Relaxed surfaces of Cu2Au3 (P4132)

Miller indices refer to the conventional cell with roughly a = 6.8 Å. A slab's termination, or an adsorbate's site, needn't be the most stable one. Unless it was free, the lattice is the bulk crystal's, which may come from another functional.

A (210) slab (48 Au and 32 Cu atoms), relaxed in r2SCAN:
80
Lattice="6.7241 0 0 0 15.0354 0 0 0 26.5948" pbc="T T F"
Cu 1.013 0.536 7.33
Au 4.747 3.801 7.586
Cu 0.41 2.867 8.001
Cu 2.282 4.67 8.049
Au 4.26 6.56 8.012
Au 5.294 0.75 8.091
Au 2.849 2.028 8.255
Au 0.272 13.48 8.577
Cu 2.873 14.411 8.581
Au 6.646 5.427 8.711
Au 6.155 10.773 8.674
Au 2.284 11.661 8.898
Cu 6.224 8.109 9.003
Au 3.752 9.228 8.96
Au 1.946 7.138 9.299
Au 0.823 0.889 9.923
Cu 5.484 2.778 9.879
Cu 3.872 4.722 9.902
Au 4.623 12.88 9.919
Cu 1.271 9.554 10.104
Au 1.434 3.61 10.388
Cu 4.619 7.012 10.581
Au 4.125 0.545 10.666
Cu 2.104 13.674 10.837
Cu 0.393 11.847 10.88
Au 5.391 9.652 11.173
Au 5.934 4.836 11.614
Au 0.343 7.426 11.633
Cu 2.928 8.483 11.62
Au 3.089 11.228 11.622
Au 2.529 5.717 11.94
Au 6.318 14.29 11.854
Cu 6.322 2.043 12.048
Au 3.719 3.05 11.956
Au 2.007 0.853 12.461
Cu 3.793 13.701 12.706
Cu 5.471 11.858 12.75
Au 0.89 9.927 12.852
Cu 1.262 3.605 13.125
Au 4.731 6.884 13.254
Au 1.369 12.662 13.341
Cu 4.625 0.906 13.47
Au 4.252 9.619 13.743
Cu 2.109 7.688 13.844
Cu 0.431 5.845 13.889
Au 5.369 3.658 14.134
Cu 2.96 2.467 14.547
Au 0.357 1.461 14.639
Au 2.956 5.256 14.741
Au 5.891 13.829 14.655
Au 6.451 8.318 14.973
Cu 6.29 11.063 14.975
Au 3.705 12.12 14.962
Au 2.572 14.71 14.98
Au 2.029 9.894 15.422
Cu 3.755 7.699 15.715
Cu 5.466 5.872 15.758
Au 0.763 3.965 15.929
Cu 1.257 12.534 16.014
Au 4.796 0.901 16.207
Cu 4.633 9.992 16.491
Cu 2.122 1.733 16.716
Au 4.185 3.622 16.671
Au 1.261 6.666 16.676
Cu 0.51 14.824 16.693
Au 5.308 12.408 17.296
Au 0.39 10.318 17.634
Cu 2.862 11.437 17.592
Au 5.646 7.885 17.696
Au 2.793 8.773 17.921
Au 3.284 14.119 17.884
Cu 6.235 5.135 18.014
Au 3.634 6.066 18.017
Au 6.211 2.483 18.34
Au 1.932 3.761 18.503
Cu 5.644 14.876 18.545
Cu 3.772 1.644 18.593
Au 0.898 12.986 18.583
Au 1.385 0.709 19.009
Cu 4.375 3.975 19.265

A (110) slab (36 Au and 24 Cu atoms), relaxed in r2SCAN with the first 23 atoms held:
60
Lattice="6.7241 0 0 0 9.5093 0 0 0 28.0282" pbc="T T F"
Au 0.841 3.566 11.409
Au 5.884 7.865 11.865
Au 2.522 8.776 11.865
Au 4.203 3.566 12.32
Au 4.721 0.822 12.687
Au 3.684 6.31 12.687
Cu 2.112 1.767 13.053
Cu 6.293 5.364 13.053
Cu 0.431 0 13.663
Cu 1.25 7.132 13.663
Au 6.402 2.744 13.875
Au 2.003 4.388 13.875
Au 5.365 7.498 14.608
Au 3.04 9.143 14.608
Cu 3.793 2.377 14.821
Cu 4.612 4.755 14.821
Cu 5.474 0.61 15.431
Cu 2.931 6.522 15.431
Au 1.359 1.555 15.797
Au 0.322 5.577 15.797
Au 0.841 8.321 16.164
Au 5.884 3.11 16.619
Au 2.522 4.022 16.619
Au 6.155 3.102 7.244
Au 2.25 4.03 7.244
Au 4.203 8.321 7.816
Au 3.715 1.631 7.958
Au 4.69 5.501 7.958
Cu 6.183 0.598 8.324
Cu 2.223 6.534 8.324
Cu 1.242 2.314 8.929
Cu 0.439 4.818 8.929
Au 6.53 7.412 8.883
Au 1.875 9.229 8.883
Au 5.358 2.744 9.905
Au 3.047 4.388 9.905
Cu 4.582 0.012 10.135
Cu 3.823 7.12 10.135
Cu 2.901 1.76 10.69
Cu 5.504 5.372 10.69
Au 0.339 0.789 11.016
Au 1.342 6.343 11.016
Au 4.203 8.321 17.066
Au 3.645 1.549 17.436
Au 4.76 5.583 17.436
Cu 6.261 0.607 17.73
Cu 2.144 6.525 17.73
Cu 1.203 2.377 18.276
Cu 0.478 4.755 18.276
Au 6.256 7.752 18.955
Au 2.149 8.89 18.955
Cu 4.557 0.095 19.535
Cu 3.848 7.037 19.535
Au 5.196 2.677 19.574
Au 3.209 4.455 19.574
Cu 2.786 1.801 20.03
Cu 5.619 5.331 20.03
Au 0.31 0.818 20.258
Au 1.371 6.314 20.258
Au 0.841 3.566 20.621

A (111) slab (36 Au and 24 Cu atoms), relaxed in r2SCAN with the first 20 atoms held:
60
Lattice="9.5093 0 0 4.7546 8.2353 0 0 0 25.268" pbc="T T F"
Au 1.644 0 10.992
Au 8.687 1.424 10.992
Au 3.932 6.811 10.992
Au 5.943 1.636 11.591
Au 3.199 2.27 11.591
Au 5.121 4.329 11.591
Cu 7.742 3.766 12.199
Cu 11.887 4.822 12.199
Cu 8.899 7.883 12.199
Cu 9.509 5.49 12.672
Au 10.242 2.745 12.933
Au 6.765 6.228 12.933
Au 11.52 7.497 12.933
Cu 0 0 13.195
Cu 2.377 0.668 13.667
Cu 7.742 1.725 13.667
Cu 4.145 5.842 13.667
Au 5.121 1.161 14.276
Au 3.199 3.22 14.276
Au 5.943 3.855 14.276
Au 4.155 1.256 7.404
Au 6.344 2.97 7.404
Au 3.765 4.009 7.404
Au 10.65 4.407 7.751
Au 8.001 5.044 7.751
Au 9.877 7.02 7.751
Cu 8.837 2.478 8.308
Cu 12.454 6.414 8.308
Cu 7.237 7.579 8.308
Cu 0 0 8.813
Au 6.959 0.646 8.818
Au 1.835 1.886 8.818
Au 5.47 5.703 8.818
Cu 4.755 2.745 9.478
Cu 4.169 0.338 9.858
Cu 7.132 3.442 9.858
Cu 2.962 4.456 9.858
Au 9.902 3.891 10.441
Au 7.928 5.95 10.441
Au 10.698 6.63 10.441
Au 8.649 4.071 14.871
Au 11.168 5.455 14.871
Au 8.71 6.944 14.871
Au 9.96 1.591 15.385
Au 5.907 7.05 15.385
Au 12.661 7.83 15.385
Cu 3.036 1.074 16.1
Cu 7.061 2.093 16.1
Cu 4.166 5.069 16.1
Cu 4.755 2.745 16.535
Au 5.349 0.005 17.036
Au 2.084 3.6 17.036
Au 6.83 4.63 17.036
Cu 9.509 5.49 17.002
Cu 8.973 3.042 17.401
Cu 11.897 6.25 17.401
Cu 7.657 7.178 17.401
Au 7.971 0.535 17.987
Au 1.233 1.065 17.987
Au 5.06 6.635 17.987

A (221) slab (60 Au and 40 Cu atoms), relaxed in r2SCAN with the first 32 atoms held:
100
Lattice="9.5093 0 0 4.7546 14.2639 0 0 0 25.2903" pbc="T T F"
Cu 4.755 0.589 10.594
Au 2.011 1.37 10.645
Cu 2.377 4.145 10.623
Au 5.943 10.85 10.603
Cu 7.742 13.065 10.608
Au 8.687 7.743 10.86
Au 5.121 4.784 11.074
Cu 8.899 1.199 11.456
Au 10.242 12.283 11.593
Cu 4.145 9.103 11.729
Au 9.876 5.517 12.111
Au 3.932 2.559 12.326
Au 6.765 8.931 12.541
Cu 7.132 6.157 12.562
Cu 9.509 9.713 12.592
Cu 7.742 11.501 12.577
Au 5.943 13.716 12.583
Au 6.399 1.189 12.713
Au 7.954 3.536 12.671
Au 1.189 2.925 12.844
Cu 2.987 5.14 12.85
Cu 4.755 6.929 12.835
Au 12.709 13.105 12.755
Au 11.52 7.71 12.886
Cu 11.887 10.484 12.864
Au 8.687 14.082 13.101
Au 5.121 11.124 13.316
Cu 8.899 7.539 13.698
Au 5.488 4.358 13.834
Cu 8.899 1.178 13.97
Au 9.876 11.857 14.352
Au 3.932 8.898 14.567
Au 5.508 13.625 7.243
Cu 9.012 10.567 7.488
Au 5.027 7.195 7.77
Au 11.602 10.423 7.975
Au 8.538 4.097 8.086
Cu 12.49 13.062 8.139
Au 5.926 0.975 8.234
Au 3.215 5.135 8.23
Cu 11.958 7.776 8.207
Au 6.834 9.294 8.224
Cu 4.774 11.31 8.179
Au 3.173 0.384 8.305
Au 1.585 2.899 8.326
Au 5.893 4.585 8.302
Cu 7.647 6.714 8.383
Cu 7.197 12.008 8.376
Au 8.694 1.348 8.509
Cu 9.531 8.464 8.454
Au 9.901 12.654 8.646
Au 10.205 6.025 9.102
Cu 4.202 9.193 9.206
Cu 4.138 2.77 9.302
Au 5.08 13.469 9.955
Au 8.662 10.504 10.129
Au 6.793 2.632 10.249
Cu 11.883 14.079 10.349
Cu 9.504 3.372 10.416
Cu 7.739 5.203 10.369
Au 5.922 7.421 10.402
Au 12.69 11.46 10.418
Au 11.16 9.143 10.504
Au 3.148 6.739 10.581
Au 1.959 1.037 14.762
Cu 4.733 1.756 14.764
Cu 3 3.624 14.785
Au 10.724 5.813 14.842
Au 7.902 9.906 14.847
Cu 7.175 12.524 14.791
Au 6.436 7.47 14.91
Cu 7.141 2.568 15.015
Au 8.001 5.113 14.986
Au 10.683 9.232 15.026
Cu 4.757 13.259 14.985
Cu 12.492 11.446 15.05
Au 11.488 14.001 15.166
Au 3.979 6.131 15.337
Au 10.122 3.254 16.025
Cu 8.912 7.526 16.182
Cu 8.901 13.905 16.169
Au 5.456 10.679 16.303
Au 8.709 1.065 16.731
Cu 4.805 8.248 16.935
Au 3.214 2.112 16.96
Cu 2.51 4.734 17.049
Cu 12.41 9.952 17.041
Au 5.95 1.511 17.116
Au 10.653 12.052 17.128
Au 6.34 13.744 17.057
Cu 7.709 3.634 17.175
Cu 9.5 5.458 17.226
Au 11.557 7.387 17.205
Cu 7.191 8.916 17.238
Au 7.976 11.531 17.196
Au 13.28 12.596 17.32
Au 5.125 4.065 17.386
Au 6.851 6.255 17.441
Au 9.77 9.47 17.674
Cu 4.215 6.268 18.036

A (221) slab (60 Au and 40 Cu atoms), relaxed in r2SCAN with the first 38 atoms held:
100
Lattice="9.5093 0 0 4.7546 14.2639 0 0 0 25.0449" pbc="T T F"
Cu 2.377 1.402 10.457
Cu 4.755 4.958 10.487
Cu 2.987 6.746 10.472
Au 10.698 8.961 10.478
Au 6.399 10.698 10.608
Au 7.954 13.045 10.566
Cu 7.742 0.386 10.745
Cu 9.509 2.174 10.73
Au 7.954 8.35 10.651
Au 10.698 12.435 10.739
Au 6.765 2.955 10.781
Cu 7.132 5.73 10.76
Au 3.932 9.328 10.996
Au 9.876 6.369 11.211
Cu 4.145 2.784 11.593
Au 5.488 13.868 11.729
Cu 8.899 10.688 11.866
Au 5.121 7.102 12.247
Au 8.687 4.144 12.462
Au 5.943 1.037 12.719
Cu 11.887 7.742 12.699
Au 11.52 10.516 12.677
Cu 4.755 11.297 12.728
Cu 12.496 13.086 12.713
Au 1.644 2.774 12.85
Au 3.199 5.121 12.808
Au 3.199 0.426 12.892
Au 5.943 4.51 12.98
Cu 7.742 6.725 12.986
Cu 9.509 8.514 12.972
Au 6.765 9.295 13.023
Cu 7.132 12.069 13.001
Au 8.687 1.403 13.237
Au 9.876 12.709 13.452
Cu 4.145 9.123 13.834
Au 10.242 5.943 13.97
Cu 4.145 2.763 14.107
Au 5.121 13.442 14.489
Au 5.496 0.948 7.369
Cu 8.804 4.368 7.385
Cu 4.28 12.193 7.663
Au 9.789 8.759 7.877
Au 6.855 12.038 8.125
Au 3.781 5.688 8.183
Cu 2.974 0.39 8.264
Au 7.918 2.013 8.344
Au 1.133 2.665 8.291
Au 10.617 6.07 8.309
Au 7.944 6.715 8.287
Cu 7.193 9.368 8.31
Cu 9.53 12.902 8.323
Au 6.327 4.454 8.386
Au 11.602 10.874 8.359
Cu 2.887 8.26 8.488
Cu 11.955 13.617 8.518
Au 3.916 2.927 8.625
Cu 4.753 10.043 8.574
Au 0.394 0.047 8.834
Au 5.46 7.605 9.248
Cu 8.967 10.766 9.331
Cu 8.91 4.36 9.724
Au 5.092 0.803 10.084
Au 13.417 12.09 10.271
Au 2.072 4.201 10.401
Au 8.717 10.51 14.695
Au 6.721 2.624 14.903
Cu 9.482 3.338 14.898
Cu 7.759 5.211 14.917
Cu 11.93 14.108 14.933
Au 5.973 7.376 14.956
Au 11.19 9.059 15.05
Au 12.65 11.493 14.99
Cu 4.758 0.584 15.118
Cu 2.399 4.157 15.142
Au 3.263 6.698 15.092
Au 5.94 10.844 15.143
Cu 7.739 13.046 15.184
Au 1.934 1.351 15.332
Au 8.732 7.733 15.482
Au 5.356 4.819 16.178
Cu 8.899 1.246 16.349
Cu 4.192 9.123 16.299
Au 10.19 12.154 16.516
Au 3.924 2.638 16.87
Au 7.97 3.745 17.099
Cu 7.246 6.35 17.148
Cu 9.533 9.632 17.109
Au 6.338 1.066 17.189
Au 6.817 8.971 17.225
Cu 7.671 11.503 17.168
Au 5.907 13.619 17.245
Au 1.178 3.23 17.254
Cu 2.938 5.25 17.3
Au 9.83 5.851 17.305
Cu 4.772 7.043 17.35
Au 12.723 13.108 17.327
Cu 11.954 10.47 17.382
Au 8.544 14.158 17.439
Au 11.711 7.846 17.541
Au 5.028 11.05 17.806

A (210) slab (48 Au and 32 Cu atoms), relaxed in r2SCAN:
80
Lattice="6.7241 0 0 0 15.0354 0 0 0 26.073" pbc="T T F"
Au 1.174 0.75 7.409
Cu 4.79 4.208 7.492
Cu 0.596 8.712 7.797
Au 4.119 12.458 7.779
Au 5.417 6.658 7.908
Cu 2.161 10.689 7.865
Au 5.634 1.915 8.318
Au 3.201 8.303 8.312
Au 2.767 2.831 8.368
Au 0.476 4.357 8.405
Cu 2.964 5.556 8.404
Au 1.55 13.153 8.399
Au 6.379 11.129 8.456
Cu 6.003 14.241 8.6
Au 3.536 0.055 8.725
Cu 5.556 8.791 9.486
Au 0.951 6.841 9.554
Cu 3.921 10.616 9.555
Cu 1.133 0.541 9.913
Au 4.71 3.896 10.106
Au 1.427 9.57 10.172
Cu 4.62 12.976 10.265
Au 4.266 6.649 10.528
Cu 0.388 2.817 10.642
Cu 2.119 4.643 10.606
Au 5.303 0.602 10.87
Au 0.37 13.422 11.221
Au 2.918 2.125 11.299
Cu 2.891 14.456 11.348
Au 5.964 10.849 11.357
Au 2.54 11.771 11.565
Au 6.446 5.353 11.737
Cu 6.347 8.091 11.744
Au 3.741 9.14 11.742
Au 2.057 6.905 12.172
Cu 5.436 2.822 12.506
Cu 3.793 4.681 12.519
Au 0.772 0.857 12.605
Cu 1.298 9.597 12.846
Au 4.748 12.944 12.917
Au 1.386 3.595 13.156
Cu 4.66 6.942 13.227
Au 4.134 0.647 13.468
Cu 0.431 11.858 13.554
Cu 2.074 13.717 13.567
Au 5.419 9.634 13.901
Au 0.379 7.399 14.331
Cu 2.985 8.448 14.329
Au 3.084 11.186 14.336
Au 5.902 4.768 14.508
Cu 6.253 2.083 14.725
Au 2.602 5.69 14.716
Au 6.281 14.414 14.774
Au 3.732 3.117 14.852
Au 1.941 0.901 15.203
Cu 3.75 13.722 15.431
Au 0.904 9.89 15.545
Cu 5.481 11.896 15.467
Cu 1.258 3.563 15.808
Au 4.789 6.969 15.901
Au 1.348 12.643 15.967
Cu 4.495 0.962 16.16
Cu 0.559 5.923 16.518
Au 4.313 9.698 16.519
Cu 2.194 7.748 16.587
Au 0.174 1.449 17.348
Cu 2.641 2.298 17.473
Au 3.017 5.41 17.617
Au 4.912 3.386 17.674
Cu 6.326 10.983 17.669
Au 3.838 12.182 17.668
Au 6.129 13.708 17.705
Au 6.563 8.236 17.761
Au 2.272 14.624 17.755
Cu 5.523 5.85 18.208
Au 2.054 9.881 18.165
Au 0.757 4.081 18.294
Cu 3.958 7.827 18.277
Cu 1.428 12.331 18.581
Au 4.536 0.754 18.664

A (211) slab (48 Au and 32 Cu atoms), relaxed in r2SCAN with the first 29 atoms held:
80
Lattice="9.5093 0 0 0 11.6464 0 0 0 25.0067" pbc="T T F"
Au 3.199 10.191 10.508
Au 7.954 2.426 10.611
Au 1.189 3.025 10.822
Au 6.765 6.907 10.771
Cu 8.899 5.102 10.911
Au 5.121 0.485 11.194
Cu 0 7.515 11.263
Au 3.932 3.025 11.457
Cu 7.742 11.397 11.58
Cu 2.377 0.747 11.932
Au 6.399 4.367 11.932
Cu 2.377 7.988 11.932
Au 0.733 10.191 11.932
Cu 7.742 8.984 12.284
Au 3.932 5.71 12.407
Cu 0 1.22 12.6
Au 5.121 8.25 12.67
Cu 8.899 3.633 12.952
Au 1.189 5.71 13.041
Au 6.765 1.828 13.093
Au 7.954 6.308 13.253
Au 3.199 10.191 13.356
Au 2.011 3.025 13.516
Au 5.943 10.789 13.567
Cu 4.145 1.22 13.656
Au 0.366 8.25 13.939
Cu 4.755 3.633 14.009
Au 8.687 10.789 14.202
Cu 2.987 7.515 14.325
Cu 9.403 9.185 7.372
Au 5.376 4.444 7.466
Au 6.797 9.856 7.609
Cu 8.9 11.568 7.596
Au 1.17 1.876 7.732
Au 7.847 2.442 7.793
Au 2.029 10.853 7.948
Au 3.449 6.311 7.996
Au 6.102 7.137 7.993
Cu 4.188 8.971 8.166
Au 0.337 4.371 8.406
Cu 4.695 11.321 8.553
Au 8.816 6.899 8.711
Cu 2.972 3.672 8.767
Au 5.287 2.221 8.95
Au 1.737 8.273 8.98
Cu 7.269 4.727 9.139
Cu 7.064 0.285 9.199
Cu 2.956 1.218 9.527
Au 8.651 9.55 9.756
Cu 4.8 5.067 9.934
Au 0.354 0.46 10.015
Au 1.953 5.775 10.29
Cu 4.149 7.529 10.25
Au 5.923 9.578 10.309
Au 1.703 0.46 14.647
Cu 7.125 4.126 14.643
Cu 7.148 8.523 14.623
Au 5.513 6.342 14.676
Au 8.736 1.85 15.04
Cu 2.996 5.113 14.966
Cu 4.73 9.022 15.228
Au 0.376 4.364 15.455
Cu 4.275 11.496 15.636
Au 5.999 1.842 15.923
Au 3.303 2.4 16.106
Au 1.884 9.513 16.077
Au 7.935 6.184 16.262
Au 1.124 6.846 16.353
Cu 8.832 8.859 16.396
Au 6.859 10.802 16.487
Au 5.179 4.432 16.633
Cu 0.034 11.321 16.648
Cu 7.811 3.623 16.932
Au 3.798 6.948 16.876
Au 6.335 8.163 17.128
Cu 2.411 0.171 17.244
Cu 2.365 4.58 17.207
Au 0.814 2.244 17.356
Cu 7.94 1.252 17.518
Au 4.186 9.868 17.59

A (110) slab (36 Au and 24 Cu atoms), relaxed in r2SCAN:
60
Lattice="6.7241 0 0 0 9.5093 0 0 0 28.4839" pbc="T T F"
Au 2.472 8.753 7.338
Au 4.215 3.537 7.854
Au 4.744 0.744 8.107
Au 3.659 6.299 8.096
Cu 2.272 1.748 8.308
Cu 6.159 5.294 8.436
Au 6.594 2.607 8.795
Cu 0.535 0.037 8.889
Au 1.849 4.423 8.933
Cu 1.24 7.064 8.888
Au 5.517 7.694 9.484
Au 3.062 9.099 10.01
Cu 3.805 2.358 10.18
Cu 4.518 4.782 10.17
Cu 5.542 0.615 10.698
Cu 2.881 6.544 10.742
Au 1.349 1.584 11.029
Au 0.245 5.623 10.995
Au 0.772 8.334 11.438
Au 5.881 3.116 11.78
Au 2.454 4.062 11.812
Au 4.263 8.316 12.335
Au 3.68 1.565 12.709
Au 4.698 5.576 12.694
Cu 6.294 0.631 13.08
Cu 2.089 6.54 13.072
Cu 1.253 2.387 13.64
Cu 0.411 4.764 13.625
Au 6.387 7.501 13.907
Au 2.025 9.12 13.898
Au 5.387 2.766 14.586
Au 3.025 4.386 14.577
Cu 4.615 9.499 14.844
Cu 3.773 7.122 14.859
Cu 2.932 1.746 15.404
Cu 5.451 5.347 15.412
Au 0.317 0.812 15.775
Au 1.336 6.311 15.79
Au 0.901 3.571 16.148
Au 5.816 7.824 16.672
Au 2.519 8.77 16.704
Au 4.134 3.553 17.046
Au 4.711 0.793 17.455
Au 3.607 6.264 17.489
Cu 6.243 5.342 17.742
Cu 2.179 1.762 17.786
Cu 0.443 0.019 18.303
Cu 1.156 7.105 18.314
Au 6.424 2.787 18.474
Au 2.154 4.192 19
Cu 3.897 2.34 19.595
Cu 4.602 4.823 19.596
Au 5.211 7.464 19.551
Au 3.232 9.28 19.689
Cu 2.797 6.593 20.048
Cu 5.634 0.63 20.175
Au 1.382 1.633 20.377
Au 0.297 5.588 20.388
Au 0.853 8.35 20.63
Au 5.834 3.133 21.146

A (310) slab (60 Au and 40 Cu atoms), relaxed in r2SCAN:
100
Lattice="6.7241 0 0 0 21.2633 0 0 0 24.8794" pbc="T T F"
Cu 4.63 18.29 7.469
Au 6.28 10.82 7.702
Au 0.6 6.223 7.911
Au 4.704 2.74 7.993
Cu 5.598 8.166 8.045
Cu 6.273 13.406 7.985
Au 6.074 16.064 7.98
Au 3.732 14.41 8.095
Cu 3.836 9.975 8.236
Au 2.02 12.212 8.158
Au 5.237 20.873 8.152
Cu 0.361 1.713 8.349
Au 2.462 16.952 8.307
Au 0.318 18.675 8.324
Au 1.454 8.816 8.421
Cu 2.24 3.622 8.535
Cu 2.839 19.616 8.513
Au 2.803 0.955 8.573
Au 4.4 5.513 8.63
Cu 4.556 12.101 9.202
Cu 1.3 14.661 9.171
Au 6.598 4.073 9.513
Au 3.69 7.93 9.914
Au 0.783 20.867 9.903
Au 4.696 17.847 9.956
Cu 6.266 6.912 10.119
Cu 5.455 1.497 10.181
Au 5.958 9.662 10.193
Au 2.102 5.676 10.256
Au 5.39 14.595 10.307
Cu 3.844 3.434 10.411
Au 2.479 10.526 10.433
Cu 0.437 16.737 10.351
Au 0.299 12.305 10.466
Cu 2.901 13.32 10.563
Cu 2.069 18.59 10.642
Au 1.467 2.181 10.844
Au 4.132 20.506 10.781
Au 2.973 15.992 11.014
Cu 1.288 8.256 11.307
Cu 4.613 5.581 11.381
Au 6.381 19.103 11.816
Au 4.674 11.548 11.889
Au 0.846 14.547 12.053
Au 5.92 3.324 12.194
Cu 5.469 16.506 12.229
Cu 6.275 0.518 12.271
Au 3.754 1.541 12.379
Au 5.286 8.071 12.366
Cu 0.42 10.377 12.42
Au 0.392 5.902 12.501
Cu 3.782 18.329 12.46
Au 1.924 20.635 12.513
Cu 2.913 6.924 12.609
Cu 2.107 12.199 12.65
Au 2.558 4.118 12.686
Au 4.208 14.159 12.827
Au 1.312 17.158 12.991
Au 3.019 9.602 13.064
Cu 1.251 1.862 13.498
Cu 4.65 20.449 13.573
Au 6.335 12.714 13.866
Au 4.829 5.262 14.035
Au 0.77 8.199 14.098
Cu 5.431 10.116 14.237
Cu 6.263 15.385 14.317
Au 3.661 16.4 14.414
Au 5.841 18.179 14.447
Cu 0.482 4.009 14.469
Cu 3.799 11.969 14.528
Au 5.464 1.766 14.623
Au 2.028 14.111 14.572
Cu 2.093 5.945 14.699
Au 2.596 19.044 14.687
Cu 2.904 0.53 14.761
Au 1.334 10.858 14.924
Au 4.145 7.838 14.976
Au 0.328 20.776 14.965
Au 3.236 3.369 15.366
Cu 4.662 14.044 15.708
Cu 1.194 16.605 15.678
Au 1.038 1.929 16.25
Cu 5.602 3.82 16.345
Au 6.165 6.487 16.306
Cu 6.201 9.09 16.366
Cu 3.724 5.73 16.53
Au 4.816 19.89 16.459
Au 3.681 10.031 16.556
Au 5.824 11.754 16.573
Cu 0.474 18.73 16.643
Au 1.875 7.832 16.727
Au 5.382 16.493 16.721
Au 0.37 14.295 16.784
Cu 2.236 20.539 16.834
Au 1.342 4.703 16.887
Au 2.712 12.641 16.899
Cu 2.911 15.299 16.895
Au 3.962 1.22 16.969
Au 2.918 17.886 17.178
Cu 1.268 10.416 17.411

A (310) slab (60 Au and 40 Cu atoms), relaxed in r2SCAN:
100
Lattice="6.7241 0 0 0 21.2633 0 0 0 24.8239" pbc="T T F"
Cu 0.955 20.914 7.274
Au 6.278 10.779 7.697
Au 4.681 2.879 7.954
Au 0.723 6.263 7.954
Cu 6.28 13.338 7.991
Au 6.14 15.977 7.987
Cu 5.619 8.138 8.082
Au 3.735 14.363 8.126
Au 5.248 21.063 8.077
Au 2.05 12.12 8.204
Au 2.789 1.039 8.34
Cu 0.357 1.869 8.263
Cu 3.856 9.96 8.271
Au 2.269 16.83 8.301
Au 0.245 18.674 8.258
Au 1.482 8.867 8.436
Cu 2.844 19.637 8.371
Cu 2.218 3.744 8.499
Au 4.388 5.62 8.62
Cu 1.304 14.552 9.218
Cu 4.592 12.056 9.263
Au 6.569 4.162 9.531
Au 4.585 17.933 9.476
Au 0.799 20.925 9.887
Au 3.702 7.962 9.991
Cu 5.459 1.575 10.126
Cu 6.291 6.929 10.155
Au 5.993 9.662 10.221
Au 2.118 5.712 10.331
Au 5.41 14.553 10.308
Cu 0.405 16.735 10.297
Cu 3.857 3.506 10.377
Au 2.506 10.497 10.526
Au 0.321 12.272 10.52
Cu 2.086 18.578 10.497
Cu 2.945 13.305 10.593
Au 4.111 20.502 10.608
Au 1.5 2.25 10.744
Au 3.089 16.051 10.953
Cu 4.632 5.622 11.425
Cu 1.287 8.269 11.401
Au 6.313 19.027 11.585
Au 4.697 11.505 11.965
Au 0.914 14.568 11.995
Cu 6.29 0.483 12.156
Au 5.933 3.331 12.161
Cu 5.48 16.507 12.154
Au 3.751 1.516 12.257
Cu 3.794 18.339 12.31
Au 5.298 8.129 12.412
Au 1.936 20.577 12.412
Cu 0.432 10.366 12.514
Au 0.389 5.927 12.567
Au 2.571 4.111 12.663
Cu 2.928 6.96 12.668
Cu 2.118 12.199 12.67
Au 4.276 14.138 12.829
Au 1.335 17.201 12.859
Au 2.951 9.678 13.239
Cu 1.27 1.82 13.399
Cu 4.649 20.437 13.423
Au 6.451 12.655 13.871
Au 4.862 5.192 14.08
Au 0.749 8.203 14.216
Cu 6.307 15.401 14.231
Cu 5.448 10.128 14.327
Au 3.683 16.434 14.304
Au 5.868 18.208 14.298
Cu 0.495 3.936 14.447
Au 5.48 1.73 14.493
Cu 3.767 11.97 14.527
Au 2.048 14.152 14.516
Au 2.631 19.043 14.603
Cu 2.929 0.514 14.669
Cu 2.097 5.867 14.698
Au 0.34 20.743 14.833
Au 4.161 7.78 14.936
Au 3.207 3.28 15.293
Au 1.223 10.772 15.348
Cu 4.666 14.153 15.606
Cu 1.23 16.65 15.561
Au 1.026 1.822 16.204
Cu 5.58 3.698 16.325
Au 4.845 19.839 16.388
Au 6.151 6.404 16.484
Cu 6.206 9.069 16.453
Au 5.631 11.876 16.523
Cu 3.719 5.573 16.561
Au 3.607 10.031 16.566
Au 5.412 16.585 16.62
Cu 0.494 18.745 16.553
Au 1.886 7.643 16.747
Au 0.372 14.343 16.697
Cu 2.257 20.568 16.742
Au 2.778 12.729 16.837
Cu 2.918 15.367 16.833
Au 4.085 1.18 16.87
Au 1.319 4.563 16.87
Au 2.916 17.927 17.127
Cu 4.317 7.792 17.55

A (211) slab (48 Au and 32 Cu atoms), relaxed in r2SCAN with the first 31 atoms held:
80
Lattice="9.5093 0 0 0 11.6464 0 0 0 24.9177" pbc="T T F"
Au 6.765 6.907 10.419
Au 1.189 3.025 10.47
Cu 8.899 5.102 10.559
Au 5.121 0.485 10.842
Cu 0 7.515 10.911
Au 3.932 3.025 11.105
Cu 7.742 11.397 11.228
Cu 2.377 0.747 11.58
Au 6.399 4.367 11.58
Cu 2.377 7.988 11.58
Au 0.733 10.191 11.58
Cu 7.742 8.984 11.932
Au 3.932 5.71 12.054
Cu 0 1.22 12.248
Au 5.121 8.25 12.318
Cu 8.899 3.633 12.6
Au 6.765 1.828 12.741
Au 1.189 5.71 12.689
Au 7.954 6.308 12.901
Au 3.199 10.191 13.004
Au 2.011 3.025 13.164
Au 5.943 10.789 13.215
Cu 4.145 1.22 13.304
Au 0.366 8.25 13.587
Cu 4.755 3.633 13.656
Au 8.687 10.789 13.85
Cu 2.987 7.515 13.973
Au 1.644 0.485 14.325
Cu 7.132 4.106 14.325
Au 5.488 6.308 14.325
Cu 7.132 8.511 14.325
Au 6.667 9.887 7.281
Cu 8.94 11.451 7.325
Au 1.235 1.859 7.4
Au 7.974 2.336 7.51
Au 3.437 6.254 7.693
Au 2.132 10.905 7.704
Au 6.03 7.101 7.773
Cu 4.152 8.993 7.846
Au 0.35 4.36 8.03
Cu 4.719 11.392 8.247
Au 8.781 6.838 8.422
Cu 2.961 3.706 8.476
Au 5.409 2.528 8.661
Cu 7.202 4.649 8.674
Au 1.683 8.294 8.662
Cu 7.05 0.304 8.856
Cu 3.059 1.299 9.191
Au 8.732 9.541 9.198
Cu 4.868 5.047 9.487
Au 0.347 0.462 9.678
Cu 4.165 7.51 9.893
Au 1.928 5.783 9.956
Au 6.006 9.611 10
Au 3.214 10.131 10.179
Au 7.926 2.452 10.299
Cu 2.991 5.107 14.622
Au 8.709 1.829 14.729
Cu 4.729 8.993 14.885
Au 0.36 4.376 14.991
Cu 4.141 11.401 15.248
Au 5.937 1.933 15.395
Au 1.811 9.555 15.681
Au 3.212 2.403 15.832
Au 7.869 6.141 15.976
Au 1.061 6.878 16.127
Cu 8.809 8.841 16.077
Au 6.931 10.711 16.094
Au 5.106 4.46 16.331
Cu 0.002 11.393 16.352
Au 3.748 6.968 16.549
Cu 7.707 3.574 16.643
Au 6.28 8.123 16.825
Cu 2.41 4.616 16.906
Cu 2.384 0.196 16.985
Au 0.659 2.296 17.126
Cu 7.714 1.227 17.226
Au 4.039 9.702 17.3
Cu 0.075 4.855 17.502
Au 5.039 0.581 17.569
